Relaxed structures from a DFT study of an O vacancy holding one H in amorphous In-Ga-Zn oxide (In:Ga:Zn = 1:3:2)

They can include metastable forms and reference structures, such as a clean host or a free molecule. Learned potentials proposed many of the starting structures, and made any amorphous part.

A periodic cell (Ga36HIn12O95Zn24, charge +1), relaxed in r2SCAN:
168
Lattice="12.777 0 0 0 12.777 0 0 0 12.777" pbc="T T T"
O 10.227 9.063 0.017
O 1.081 12.448 0.102
O 10.465 1.209 0.319
Ga 6.864 2.566 0.332
O 2.806 7.234 0.291
O 0.495 9.461 0.34
O 8.788 11.299 0.375
O 5.172 8.433 0.728
Ga 2.47 5.3 0.794
O 3.604 0.942 0.904
O 1.413 3.062 1.083
O 3.123 10.175 1.086
O 9.778 6.359 1.309
O 5.787 11.455 1.288
Ga 7.418 12.256 1.254
Zn 8.247 5.138 1.373
In 11.754 5.792 1.446
Zn 1.723 1.061 1.535
Zn 1.183 10.834 1.451
Ga 6.801 7.893 1.583
Ga 3.525 8.477 1.618
O 6.604 6.046 1.664
Zn 4.24 2.737 1.756
O 3.815 4.685 1.836
O 1.034 5.819 1.89
In 9.833 9.949 1.894
Zn 11.296 0.584 2
O 6.21 2.472 2.055
O 11.485 11.426 2.171
In 4.02 11.968 2.281
O 8.076 8.975 2.516
Ga 0.429 3.318 2.639
O 11.492 3.981 2.582
O 8.581 3.843 2.749
O 0.222 1.445 2.808
O 1.913 12.08 2.814
O 8.048 11.991 2.948
In 5.025 5.895 3.134
O 3.317 7.492 3.121
O 11.259 9.012 3.237
O 10.153 1.304 3.345
Ga 10.096 3.088 3.397
Ga 7.035 3.196 3.526
O 6.025 7.851 3.511
O 3.384 2.347 3.598
O 3.821 10.352 3.714
O 5.214 0.034 3.825
Ga 11.852 10.687 3.839
In 1.549 6.391 3.945
O 1.091 4.125 4.138
O 12.156 6.452 4.091
Ga 6.649 11.774 4.126
O 5.96 4.45 4.3
Zn 9.266 0.046 4.397
Zn 1 0.799 4.428
Ga 7.566 8.68 4.364
Zn 4.528 8.751 4.382
Ga 2.853 3.746 4.624
O 0.672 10.374 4.649
Ga 2.387 11.094 4.55
Ga 10.857 7.895 4.698
O 3.453 5.47 4.85
Zn 4.227 1.23 4.962
O 7.772 2.302 4.96
O 9.279 9.016 4.994
O 10.679 11.549 5.033
O 6.573 10.182 5.093
O 10.387 3.595 5.181
Ga 11.532 5.101 5.256
O 2.533 0.076 5.407
O 10.121 6.331 5.455
O 7.659 12.503 5.572
O 1.61 7.323 5.827
O 12.646 1.362 5.944
O 7.346 7.457 5.936
Ga 8.861 3.248 6.171
Zn 6.056 4.494 6.198
O 4.542 8.152 6.224
Zn 0.8 9.048 6.152
Ga 10.093 10.23 6.23
O 5.366 2.237 6.315
O 2.507 3.145 6.35
O 11.47 8.851 6.302
O 2.71 10.473 6.339
Ga 6.953 1.229 6.542
Ga 8.737 6.436 6.64
Ga 0.733 2.816 6.741
O 12.527 4.419 6.684
O 7.971 4.753 6.703
Ga 6.988 11.072 6.83
In 3.271 6.475 6.86
Ga 6.165 8.08 7.14
Ga 11.918 0.261 7.267
Ga 2.423 12.174 7.262
O 8.426 1.961 7.424
O 8.63 10.451 7.383
Ga 3.837 9.568 7.487
Zn 3.943 2.648 7.578
O 5.069 5.441 7.566
O 6.322 12.592 7.722
O 5.801 9.862 7.777
O 11.032 11.399 7.773
O 0.67 12.107 7.79
O 3.255 0.841 8.131
O 9.513 7.144 8.109
O 0.731 9.185 8.112
Zn 11.22 8.017 8.161
Zn 0.317 5.142 8.341
O 10.987 1.333 8.449
O 3.187 8.136 8.427
O 0.823 2.378 8.541
O 2.109 5.815 8.626
Ga 12.586 10.648 8.702
O 3.472 11.072 8.672
O 6.46 7.585 8.883
Zn 4.779 12.57 8.863
Ga 1.446 7.664 9.026
O 12.436 6.839 9.145
Zn 9.071 1.556 9.188
Ga 5.822 5.867 9.242
In 9.466 10.817 9.28
O 3.981 3.268 9.446
Ga 11.915 2.489 9.491
O 11.196 9.557 9.627
Zn 2.323 1.759 9.672
Zn 8.429 7.276 9.689
O 7.49 5.349 9.824
Zn 6.219 9.479 9.794
O 12.477 4.192 9.984
O 7.157 2.438 10.111
Zn 3.083 4.962 10.145
O 8.274 9.302 10.093
O 8.866 12.642 10.348
O 9.869 3.04 10.356
In 2.615 10.207 10.364
O 0.622 11.159 10.374
Ga 5.363 2.611 10.494
O 5.098 0.712 10.581
Ga 8.198 3.9 10.616
O 4.667 5.94 10.647
O 1.506 8.441 10.734
In 11.546 5.827 10.865
O 4.462 9.164 10.851
Zn 6.929 0.087 10.964
O 12.581 1.62 11.04
O 9.664 6.556 11.07
O 6.502 10.964 11.22
Ga 12.74 12.61 11.377
In 11.825 9.681 11.635
O 11.157 11.714 11.602
Ga 3.478 0.82 11.728
O 3.248 11.713 11.713
O 2.042 4.863 11.811
Zn 4.521 7.433 11.775
In 0.605 3.375 11.954
Zn 8.029 9.849 11.955
Ga 9.643 12.669 12.13
O 5.271 2.935 12.283
Zn 10.185 2.974 12.403
O 12.357 6.976 12.421
Ga 1.173 7.86 12.464
In 4.878 10.458 12.473
H 1.946 12.075 12.455
O 8.248 3.751 12.562
O 11.577 4.335 12.556
Ga 9.389 7.421 12.647
O 7.668 8.072 12.673
O 7.549 0.838 12.768

A periodic cell (Ga36HIn12O95Zn24, charge +1), relaxed in HSE06:
168
Lattice="12.777 0 0 0 12.777 0 0 0 12.777" pbc="T T T"
O 7.493 0.842 0.016
O 10.243 9.065 0.07
O 1.115 12.452 0.085
O 10.429 1.209 0.341
Ga 6.836 2.573 0.341
O 2.785 7.236 0.274
O 0.48 9.469 0.312
O 8.783 11.311 0.363
O 5.175 8.422 0.72
Ga 2.469 5.318 0.77
O 3.62 0.942 0.9
O 3.129 10.143 1.041
O 1.383 3.01 1.091
Ga 7.401 12.244 1.245
O 9.798 6.341 1.301
O 5.785 11.416 1.258
Zn 8.255 5.134 1.39
Zn 1.222 10.823 1.403
In 11.762 5.762 1.465
Zn 1.728 1.035 1.555
O 6.612 6.058 1.643
Ga 6.806 7.898 1.57
Ga 3.53 8.461 1.601
Zn 4.216 2.73 1.78
O 3.813 4.687 1.796
O 1.039 5.779 1.888
In 9.784 9.958 1.911
Zn 11.257 0.58 2.023
O 6.193 2.563 2.07
O 11.404 11.418 2.19
In 4.019 11.92 2.236
O 8.054 8.968 2.539
Ga 0.416 3.28 2.647
O 11.482 3.94 2.577
O 0.208 1.41 2.835
O 8.576 3.871 2.794
O 1.937 12.058 2.762
O 8.033 11.961 2.931
In 5.008 5.893 3.06
O 3.323 7.445 3.081
O 11.195 9 3.247
O 10.125 1.305 3.373
Ga 10.078 3.086 3.427
O 6.014 7.818 3.517
O 3.387 2.364 3.608
Ga 7.017 3.244 3.562
O 3.769 10.305 3.67
Ga 11.81 10.663 3.832
O 5.2 12.736 3.758
In 1.54 6.353 3.926
O 1.078 4.095 4.14
O 12.146 6.404 4.052
Ga 6.645 11.742 4.116
O 5.983 4.56 4.311
Zn 9.242 0.02 4.394
Ga 7.522 8.626 4.381
Zn 4.51 8.734 4.362
Zn 0.928 0.8 4.481
Ga 2.363 11.088 4.511
O 0.645 10.394 4.612
Ga 2.833 3.728 4.661
Ga 10.869 7.854 4.683
Zn 4.202 1.144 4.896
O 3.411 5.458 4.875
O 7.736 2.342 4.982
O 10.6 11.473 5.009
O 9.219 8.859 5.06
O 6.575 10.155 5.085
O 10.377 3.587 5.204
Ga 11.55 5.068 5.264
O 2.482 0.049 5.379
O 10.181 6.317 5.497
O 7.628 12.479 5.555
O 1.572 7.34 5.766
O 12.612 1.372 5.996
O 7.265 7.316 5.986
Zn 6.299 5.117 6.074
Zn 0.787 9.07 6.124
Ga 8.832 3.253 6.193
O 4.495 8.167 6.192
Ga 10.046 10.157 6.197
O 5.29 1.955 6.287
O 11.465 8.857 6.252
O 2.684 10.47 6.314
O 2.49 3.116 6.371
Ga 6.938 1.174 6.548
O 12.547 4.426 6.697
Ga 8.826 6.518 6.681
Ga 0.722 2.814 6.782
O 8.089 4.813 6.773
In 3.209 6.52 6.824
Ga 6.974 10.995 6.833
Ga 6.041 7.885 7.227
Ga 2.407 12.16 7.239
Ga 11.91 0.279 7.331
O 8.399 1.943 7.418
Ga 3.838 9.576 7.45
O 8.641 10.444 7.372
Zn 3.973 2.564 7.529
O 5.231 5.858 7.53
O 5.784 9.776 7.758
O 11.037 11.418 7.799
O 0.665 12.103 7.782
O 6.381 12.505 7.771
O 3.223 0.808 8.14
O 9.573 7.268 8.123
O 0.64 9.149 8.094
Zn 11.318 8.072 8.178
Zn 0.331 5.137 8.37
O 3.148 8.158 8.381
O 10.971 1.351 8.488
O 0.789 2.383 8.576
O 2.135 5.816 8.601
O 3.466 11.057 8.642
Ga 12.593 10.665 8.718
Zn 4.784 12.558 8.828
O 6.546 7.642 9.006
Ga 1.451 7.675 9.031
Zn 9.043 1.565 9.192
O 12.469 6.833 9.181
In 9.488 10.856 9.25
O 4.109 3.326 9.345
Ga 5.89 5.928 9.334
Ga 11.871 2.513 9.541
Zn 2.302 1.73 9.659
Zn 8.497 7.363 9.706
O 11.219 9.605 9.67
O 7.531 5.335 9.849
Zn 6.243 9.518 9.772
O 12.468 4.207 10.007
O 7.203 2.42 10.118
Zn 3.115 4.932 10.123
O 8.334 9.379 10.107
Ga 5.4 2.603 10.445
O 9.89 3.045 10.375
In 2.632 10.243 10.36
O 0.66 11.202 10.354
O 8.885 12.643 10.367
O 5.111 0.718 10.542
Ga 8.215 3.887 10.643
O 4.664 5.949 10.656
O 1.547 8.466 10.72
O 4.449 9.178 10.839
In 11.562 5.838 10.892
Zn 6.936 0.085 10.972
O 12.58 1.637 11.067
O 9.704 6.605 11.079
O 6.492 10.963 11.205
Ga -0.001 12.628 11.374
O 11.197 11.747 11.632
Ga 3.521 0.85 11.73
In 11.782 9.724 11.668
O 3.279 11.735 11.704
O 2.07 4.818 11.802
Zn 4.49 7.456 11.76
In 0.607 3.376 11.975
Zn 8.029 9.869 11.952
Ga 9.661 12.666 12.131
O 5.277 2.92 12.232
Zn 10.188 2.976 12.429
O 12.391 6.945 12.445
Ga 1.166 7.884 12.432
In 4.881 10.449 12.445
H 1.98 12.1 12.438
O 8.242 3.739 12.579
O 11.587 4.331 12.568
Ga 9.409 7.432 12.668
O 7.695 8.094 12.684
